Relaxed structures: Pnma Pt2Ge3(100) on Fm-3m Pb(111)

1 cell of Pt2Ge3(100) on 2 of Pb(111), with [010] along [10-1]; the film is strained by +2.2% and −2.0% in the plane and +0.2% along its normal. The learned potential PET-MAD placed the film on the substrate, for up to three pairs of terminations. DFT then relaxed up to 6 Å on each side of the interface, with the rest of the substrate held and the rest of the film rigid, and the same atoms of each slab alone.

The interface (12 Ge, 10 Pb and 8 Pt atoms), relaxed in r2SCAN+rVV10:
30
Lattice="3.5091 0 0 0 6.0779 0 0 0 43.2" pbc="T T F"
Pb 0.012 2.028 7.267
Pb 1.766 5.067 7.267
Pb 0.001 0.002 10.023
Pb 1.756 3.041 10.023
Pb 1.754 1.013 12.947
Pb 0 4.052 12.947
Pb 1.77 5.082 15.715
Pb 0.008 2.198 15.833
Pb 0.054 0.16 18.455
Pb 1.81 3.378 18.973
Pt 1.81 1.017 20.567
Ge 1.813 4.847 21.541
Ge 0.057 1.819 22.053
Pt 0.059 4.058 23.111
Ge 0.059 0.328 24.073
Ge 1.814 3.198 24.744
Pt 1.813 0.937 25.782
Pt 0.06 4.641 25.997
Ge 0.057 2.383 27.052
Ge 1.814 5.257 27.701
Pt 1.811 1.529 28.684
Ge 1.814 3.794 29.716
Ge 0.057 0.754 30.264
Pt 0.058 4.571 31.28
Ge 0.059 2.228 32.283
Ge 1.816 5.434 32.945
Pt 1.816 1.603 34.021
Pt 0.065 3.966 34.155
Ge 0.062 0.219 35.206
Ge 1.819 3.349 35.896

The strained slab of Pnma Pt2Ge3(100) alone (12 Ge and 8 Pt atoms), relaxed in r2SCAN+rVV10:
20
Lattice="3.5091 0 0 0 6.0779 0 0 0 28.8" pbc="T T F"
Pt 1.819 0.995 6.801
Ge 1.817 4.797 7.49
Ge 0.064 1.883 8.141
Pt 0.062 4.119 9.164
Ge 0.064 0.37 10.136
Ge 1.818 3.23 10.798
Pt 1.818 0.97 11.861
Pt 0.065 4.67 12.067
Ge 0.062 2.411 13.122
Ge 1.819 5.285 13.771
Pt 1.816 1.557 14.755
Ge 1.819 3.822 15.786
Ge 0.062 0.783 16.334
Pt 0.063 4.599 17.35
Ge 0.063 2.256 18.353
Ge 1.821 5.462 19.015
Pt 1.821 1.631 20.091
Pt 0.07 3.995 20.225
Ge 0.067 0.247 21.277
Ge 1.823 3.377 21.966

The interface (12 Ge, 10 Pb and 8 Pt atoms), relaxed in r2SCAN+rVV10:
30
Lattice="3.5091 0 0 0 6.0779 0 0 0 43.2" pbc="T T F"
Pb 0.012 2.028 7.02
Pb 1.766 5.067 7.02
Pb 0.001 0.002 9.776
Pb 1.756 3.041 9.776
Pb 1.754 1.013 12.7
Pb 0 4.052 12.7
Pb 0.049 2.01 15.451
Pb 1.775 5.137 15.59
Pb 1.901 2.782 18.322
Pb 0.195 5.844 18.697
Ge 2.075 2.822 21.139
Ge 0.319 5.795 21.636
Pt 0.319 3.478 22.767
Pt 2.073 1.066 22.915
Ge 2.072 4.927 24
Ge 0.318 1.685 24.657
Pt 0.318 4.027 25.637
Ge 0.315 0.199 26.661
Ge 2.072 3.235 27.203
Pt 2.071 0.973 28.237
Ge 2.073 4.699 29.22
Ge 0.319 1.826 29.87
Pt 0.318 4.083 30.926
Pt 2.073 0.397 31.139
Ge 2.073 2.662 32.175
Ge 0.319 5.853 32.837
Pt 0.314 3.522 33.835
Ge 0.321 1.265 34.832
Ge 2.07 4.184 35.48
Pt 2.074 0.389 36.161

The strained slab of Pnma Pt2Ge3(100) alone (12 Ge and 8 Pt atoms), relaxed in r2SCAN+rVV10:
20
Lattice="3.5091 0 0 0 6.0779 0 0 0 28.8" pbc="T T F"
Ge 2.076 2.84 6.798
Ge 0.321 5.781 7.569
Pt 0.321 3.412 8.543
Pt 2.076 1.091 8.719
Ge 2.076 4.891 9.791
Ge 0.321 1.717 10.463
Pt 0.321 4.034 11.461
Ge 0.319 0.196 12.467
Ge 2.076 3.233 13.009
Pt 2.074 0.971 14.043
Ge 2.077 4.696 15.026
Ge 0.322 1.824 15.676
Pt 0.322 4.08 16.732
Pt 2.077 0.394 16.945
Ge 2.076 2.659 17.981
Ge 0.323 5.851 18.643
Pt 0.318 3.519 19.641
Ge 0.324 1.263 20.638
Ge 2.074 4.182 21.286
Pt 2.078 0.387 21.967
